Relaxed point defects in Y8GeSi7 (C2)

Each is one defect in a periodic cell, named by the atoms that it adds and removes. Nearby atoms may have rearranged, and its site needn't be the most stable one. Unless it was free, the lattice is the bulk crystal's, which may come from another functional.

One Y vacancy (Ge4Si28Y31), relaxed in r2SCAN:
63
Lattice="0 10.5802 0 -8.568 -5.2901 7.5083 17.6368 21.1605 -0.0257" pbc="T T T"
Ge 0.004 4.454 0.006
Y 4.405 6.769 0.002
Y 13.222 17.334 -0.014
Ge 13.235 20.288 -0.017
Y 1.694 9.11 0.9
Si 6.125 11.422 0.93
Si 10.506 16.681 0.941
Y 10.485 19.675 0.923
Si 14.949 21.979 0.919
Y 14.903 24.964 0.919
Si 1.693 6.134 0.96
Y 6.059 14.401 0.966
Y 12.192 22.647 1.85
Y -1.033 6.797 1.913
Si -1.034 9.825 1.904
Y 3.372 12.079 1.859
Si 3.351 15.093 1.876
Y 7.764 17.367 1.866
Si 7.774 20.379 1.857
Si 12.178 25.634 1.855
Y 0.651 3.773 2.825
Y 5.051 9.103 2.816
Si 0.66 11.359 2.794
Y 9.458 14.385 2.794
Si 5.032 16.676 2.822
Y 13.869 19.673 2.798
Si 9.462 21.964 2.785
Si 13.894 27.255 2.806
Si -2.083 4.456 3.747
Si 2.311 9.816 3.749
Y 6.742 12.078 3.745
Si 6.738 15.081 3.747
Y 11.154 17.359 3.727
Si 11.151 20.364 3.733
Y -2.056 1.42 3.764
Y 2.292 6.805 3.76
Si -4.807 0.799 4.701
Y -4.8 3.801 4.68
Si -0.397 5.971 4.682
Si 4.014 11.381 4.665
Y 4.001 14.382 4.663
Si 8.421 16.681 4.67
Y 8.418 19.682 4.659
Y -3.081 6.8 5.614
Si -3.094 9.819 5.617
Y 1.266 11.995 5.608
Si 1.296 15.045 5.623
Y 5.691 17.355 5.618
Si 5.699 20.368 5.61
Y 10.104 22.654 5.601
Si 10.112 25.664 5.594
Si -5.841 6.121 6.538
Si 2.934 16.703 6.529
Si 7.366 21.988 6.55
Y -5.819 -1.477 6.564
Y -1.42 3.776 6.556
Y 2.993 9.094 6.558
Si -1.469 11.391 6.571
Y 7.408 14.386 6.558
Ge 0.235 9.768 7.44
Y -8.551 -3.813 7.502
Ge -4.142 4.458 7.497
Y 0.243 6.779 7.459

One Ge vacancy (Ge3Si28Y32), relaxed in r2SCAN:
63
Lattice="0 10.5802 0 -8.568 -5.2901 7.5083 17.6368 21.1605 -0.0257" pbc="T T T"
Y 0 1.436 0
Y 4.403 6.76 0.014
Y 8.818 12.048 -0.013
Ge 8.818 15.029 -0.013
Ge 13.222 20.31 -0.013
Y 1.669 9.08 0.936
Si 6.114 11.406 0.943
Y 6.079 14.384 0.932
Si 10.53 16.699 0.933
Y 10.488 19.681 0.931
Si 14.934 21.98 0.926
Y 14.898 24.968 0.873
Si 1.723 6.076 0.958
Y -1.02 6.759 1.833
Si -1.048 9.781 1.877
Y 3.351 12.073 1.855
Si 3.388 15.094 1.882
Y 7.795 17.364 1.868
Si 7.778 20.369 1.874
Y 12.192 22.651 1.859
Si 12.194 25.654 1.853
Y 0.687 3.811 2.8
Y 5.073 9.104 2.822
Si 0.639 11.367 2.805
Y 9.475 14.382 2.811
Si 5.096 16.676 2.826
Y 13.868 19.673 2.809
Si 9.463 21.963 2.812
Si 13.88 27.251 2.783
Y -2.084 1.498 3.743
Si -2.054 4.492 3.704
Y 2.343 6.787 3.73
Si 2.317 9.789 3.741
Si 6.751 15.079 3.742
Y 11.153 17.368 3.74
Y 6.725 12.077 3.753
Si 11.122 20.363 3.779
Si -4.812 0.8 4.699
Y -4.799 3.803 4.674
Si -0.395 6.093 4.67
Y -0.406 9.092 4.671
Si 3.972 11.386 4.657
Y 3.996 14.394 4.66
Si 8.43 16.657 4.677
Y 8.381 19.682 4.683
Y -3.124 6.781 5.624
Si -3.125 9.784 5.63
Y 1.274 12.074 5.614
Si 1.291 15.079 5.609
Y 5.718 17.363 5.628
Si 5.681 20.384 5.601
Y 10.089 22.63 5.649
Si 10.117 25.652 5.606
Si -1.462 11.409 6.549
Y 7.4 14.37 6.546
Si 2.955 16.696 6.539
Si 7.345 21.947 6.525
Y -5.829 -1.482 6.61
Y -1.419 3.811 6.551
Si -5.865 6.109 6.557
Y 2.99 9.094 6.55
Ge -4.153 4.44 7.496
Y 4.665 12.05 7.468

One Si vacancy (Ge4Si27Y32), relaxed in r2SCAN:
63
Lattice="0 10.5802 0 -8.568 -5.2901 7.5083 17.6368 21.1605 -0.0257" pbc="T T T"
Y -0.001 1.492 0
Y 4.415 6.752 0.039
Ge 4.407 9.734 -0.005
Ge 8.814 15.018 -0.013
Y 13.228 17.339 -0.019
Ge 13.23 20.312 -0.019
Y 1.667 9.156 0.936
Si 6.122 11.405 0.934
Si 10.524 16.688 0.934
Y 10.489 19.675 0.923
Si 14.925 21.988 0.936
Y 14.905 24.963 0.898
Y 6.08 14.38 0.951
Y -1.057 6.781 1.832
Si -1.045 9.797 1.876
Y 3.37 12.08 1.868
Si 3.406 15.088 1.893
Y 7.779 17.359 1.861
Si 7.774 20.365 1.864
Y 12.186 22.643 1.861
Si 12.19 25.654 1.855
Y 0.668 3.816 2.783
Y 5.042 9.087 2.806
Si 0.64 11.388 2.815
Y 9.484 14.379 2.815
Si 5.08 16.647 2.819
Y 13.879 19.673 2.811
Si 9.466 21.957 2.804
Si 13.879 27.253 2.79
Si -2.075 4.492 3.741
Y 2.371 6.772 3.726
Si 2.321 9.792 3.738
Y 6.753 12.062 3.742
Y 11.153 17.365 3.731
Si 11.145 20.36 3.743
Y -2.091 1.493 3.757
Si 6.781 15.066 3.758
Si -0.371 6.09 4.634
Si -4.834 0.801 4.738
Y -4.807 3.798 4.686
Y -0.405 9.087 4.664
Si 4.002 11.371 4.674
Y 4.025 14.375 4.656
Si 8.434 16.664 4.673
Y 8.406 19.668 4.674
Y -3.11 6.778 5.623
Si -3.123 9.786 5.635
Y 1.283 12.069 5.621
Si 1.295 15.072 5.605
Y 5.686 17.349 5.61
Si 5.664 20.361 5.594
Y 10.063 22.646 5.615
Si 10.118 25.673 5.611
Y 2.975 9.09 6.544
Si 2.952 16.695 6.532
Si 7.342 21.966 6.524
Y -5.849 -1.473 6.602
Y -1.424 3.802 6.552
Si -5.86 6.124 6.553
Si -1.464 11.409 6.553
Y 7.415 14.384 6.557
Y 0.252 6.751 7.486
Ge 9.052 20.365 7.473
